Relaxed structures: P63/mmc Ti(10-10) on P4/mmm Ca3BN3(110)

6 cells of Ti(10-10) on 2 of Ca3BN3(110), with [1-21-1] along [1-1-1]; the film is strained by +4.0% and −4.2% in the plane and +0.7% along its normal. The learned potential PET-MAD placed the film on the substrate, for up to three pairs of terminations. DFT then relaxed up to 6 Å on each side of the interface, with the rest of the substrate held and the rest of the film rigid, and the same atoms of each slab alone.

The interface (B18Ca54N54Ti60), relaxed in r2SCAN+rVV10:
186
Lattice="5.0128 8.0988 0 -5.0128 8.0988 0 0 0 48" pbc="T T F"
B 0 4.04 7.425
Ca -2.504 5.897 7.418
Ca 2.509 5.897 7.418
Ca -2.505 10.293 7.418
Ca 2.508 10.293 7.418
B 0 12.139 7.425
N -0.005 2.688 7.473
N 0.003 5.391 7.481
N -2.51 8.093 7.528
N 2.503 8.093 7.528
N -0.005 10.787 7.473
N 0.003 13.49 7.481
Ca -5.01 8.097 7.555
Ca 0.003 8.097 7.555
Ca 0 2.271 9.929
B -2.506 4.05 9.933
B 2.507 4.05 9.933
N -2.504 5.395 9.944
N 2.509 5.395 9.944
Ca 0.002 5.825 9.931
N -5.013 8.097 9.941
N 0 8.097 9.941
Ca 0 10.369 9.929
N -2.509 10.804 9.939
N 2.504 10.804 9.939
Ca 0.002 13.924 9.931
Ca -2.506 8.096 9.975
Ca 2.507 8.096 9.975
Ca 0 0 12.44
N 0 2.703 12.44
B 0 4.049 12.44
N 0 5.396 12.44
Ca -2.506 5.848 12.44
Ca 2.506 5.848 12.44
N -2.506 8.099 12.44
Ca 0 8.099 12.44
N 2.506 8.099 12.44
Ca -2.506 10.349 12.44
Ca 2.506 10.349 12.44
N 0 10.802 12.44
B 0 12.148 12.44
N 0 13.494 12.44
N 0 0 14.946
Ca 0 2.25 14.946
B -2.506 4.049 14.946
B 2.506 4.049 14.946
N -2.506 5.396 14.946
N 2.506 5.396 14.946
Ca 0 5.848 14.946
Ca -2.506 8.099 14.946
N 0 8.099 14.946
Ca 2.506 8.099 14.946
Ca 0 10.349 14.946
N -2.506 10.802 14.946
N 2.506 10.802 14.946
Ca 0 13.947 14.946
Ca 0 0 17.453
N 0 2.703 17.453
B 0 4.049 17.453
N 0 5.396 17.453
Ca -2.506 5.848 17.453
Ca 2.506 5.848 17.453
N -2.506 8.099 17.453
Ca 0 8.099 17.453
N 2.506 8.099 17.453
Ca -2.506 10.349 17.453
Ca 2.506 10.349 17.453
N 0 10.802 17.453
B 0 12.148 17.453
N 0 13.494 17.453
N 0 0 19.959
Ca 0 2.25 19.959
B -2.506 4.049 19.959
B 2.506 4.049 19.959
N -2.506 5.396 19.959
N 2.506 5.396 19.959
Ca 0 5.848 19.959
Ca -2.506 8.099 19.959
N 0 8.099 19.959
Ca 2.506 8.099 19.959
Ca 0 10.349 19.959
N -2.506 10.802 19.959
N 2.506 10.802 19.959
Ca 0 13.947 19.959
Ca 0 0 22.466
N 0 2.703 22.466
B 0 4.049 22.466
N 0 5.396 22.466
Ca -2.506 5.848 22.466
Ca 2.506 5.848 22.466
N -2.506 8.099 22.466
Ca 0 8.099 22.466
N 2.506 8.099 22.466
Ca -2.506 10.349 22.466
Ca 2.506 10.349 22.466
N 0 10.802 22.466
B 0 12.148 22.466
N 0 13.494 22.466
B -2.506 4.047 24.862
N -2.502 5.39 24.889
Ca -2.503 8.063 24.91
Ca 2.505 8.131 24.91
N 2.504 10.803 24.893
Ca 0.029 2.282 24.998
N 2.502 5.396 24.969
Ca 0.028 5.822 25.011
N -5.012 8.096 25.001
N 0.001 8.097 25.013
Ca -0.026 10.371 25.015
N -2.5 10.796 24.972
B -2.505 12.146 24.986
Ca -0.027 13.911 24.997
Ca -2.469 5.589 27.324
Ca 2.474 10.599 27.328
N 0.011 2.702 27.416
Ca -5.011 8.095 27.391
Ca 0.002 8.093 27.447
N -0.008 13.481 27.415
N -0.004 5.478 27.457
Ca 2.477 5.931 27.496
Ca -2.471 10.255 27.499
N 0.009 10.706 27.462
N -2.524 7.885 27.595
N 2.527 8.303 27.597
B 0.105 4.098 27.822
B -0.099 12.087 27.826
Ti -2.574 7.484 29.44
Ti 2.576 8.7 29.443
Ti -0.021 2.631 29.493
Ti 0.029 13.558 29.492
Ti -0.053 5.416 29.675
Ti 0.06 10.768 29.679
Ti -2.502 12.143 29.966
Ti -2.507 4.056 30.642
Ti -0.001 8.082 30.672
Ti 2.559 6.46 30.803
Ti -5.011 8.096 30.766
Ti -2.551 9.727 30.804
Ti 1.039 3.582 32.095
Ti -1.439 7.199 32.093
Ti 1.418 8.999 32.089
Ti -1.039 12.606 32.098
Ti -1.219 1.997 32.237
Ti 1.208 14.196 32.249
Ti -1.316 4.67 33.118
Ti 1.278 6.107 33.094
Ti -1.283 10.084 33.102
Ti 1.319 11.521 33.118
Ti 3.746 7.367 33.152
Ti -3.756 8.825 33.153
Ti -0.002 2.697 34.73
Ti 2.504 4.047 34.73
Ti -2.509 6.747 34.73
Ti -0.002 8.097 34.73
Ti 2.504 9.446 34.73
Ti -0.002 13.496 34.73
Ti -0.001 5.395 35.646
Ti 2.505 6.745 35.646
Ti -2.508 9.444 35.646
Ti -0.001 10.794 35.646
Ti 2.505 12.144 35.646
Ti -0.001 16.193 35.646
Ti 1.246 3.377 37.277
Ti -1.26 7.426 37.277
Ti 1.246 8.776 37.277
Ti 3.753 10.126 37.277
Ti -1.26 12.825 37.277
Ti 1.246 14.175 37.277
Ti -1.258 4.723 38.186
Ti 1.248 6.073 38.186
Ti 3.754 7.423 38.186
Ti -3.765 8.773 38.186
Ti -1.258 10.122 38.186
Ti 1.248 11.472 38.186
Ti -0.012 2.69 39.707
Ti 2.495 4.04 39.707
Ti -2.518 6.739 39.707
Ti -0.012 8.089 39.707
Ti 2.495 9.439 39.707
Ti -0.012 13.488 39.707
Ti -0.01 5.391 40.572
Ti 2.497 6.741 40.572
Ti 5.003 8.091 40.572
Ti -2.516 9.441 40.572
Ti -0.01 10.79 40.572
Ti 2.497 12.14 40.572

The strained slab of P63/mmc Ti(10-10) alone (Ti60), relaxed in r2SCAN+rVV10:
60
Lattice="5.0128 8.0988 0 -5.0128 8.0988 0 0 0 24" pbc="T T F"
Ti -0.138 2.774 6.558
Ti -2.368 6.647 6.556
Ti -0.137 8.175 6.557
Ti 2.653 9.339 6.556
Ti -2.366 12.046 6.558
Ti -0.145 13.581 6.556
Ti 0.016 5.41 7.462
Ti 2.481 6.717 7.462
Ti -4.99 8.107 7.463
Ti -2.526 9.415 7.461
Ti 0.019 10.815 7.462
Ti 2.486 12.109 7.461
Ti 1.252 3.365 8.93
Ti 1.25 8.768 8.93
Ti 1.255 14.158 8.931
Ti -1.254 7.414 8.984
Ti 3.76 10.11 8.984
Ti -1.255 12.815 8.985
Ti -1.254 4.712 9.901
Ti 3.759 7.413 9.9
Ti -1.255 10.114 9.901
Ti 1.252 6.064 9.959
Ti -3.76 8.762 9.959
Ti 1.252 11.462 9.959
Ti 0.002 2.687 11.546
Ti -2.505 6.737 11.546
Ti 0.002 8.086 11.546
Ti 2.508 9.436 11.546
Ti -2.505 12.136 11.546
Ti 0.002 13.486 11.546
Ti 0.003 5.385 12.462
Ti 2.509 6.735 12.462
Ti -2.504 9.434 12.462
Ti 0.003 10.784 12.462
Ti 2.509 12.134 12.462
Ti 0.003 16.183 12.462
Ti 1.25 3.367 14.093
Ti -1.256 7.416 14.093
Ti 1.25 8.766 14.093
Ti 3.756 10.116 14.093
Ti -1.256 12.815 14.093
Ti 1.25 14.165 14.093
Ti -1.255 4.713 15.001
Ti 1.252 6.063 15.001
Ti 3.758 7.413 15.001
Ti -3.761 8.762 15.001
Ti -1.255 10.112 15.001
Ti 1.252 11.462 15.001
Ti -0.008 2.68 16.523
Ti -2.514 6.729 16.523
Ti -0.008 8.079 16.523
Ti 2.498 9.429 16.523
Ti -2.514 12.128 16.523
Ti -0.008 13.478 16.523
Ti -0.006 5.381 17.388
Ti 2.501 6.731 17.388
Ti -2.512 9.431 17.388
Ti -0.006 10.78 17.388
Ti 2.501 12.13 17.388
Ti -0.006 16.18 17.388
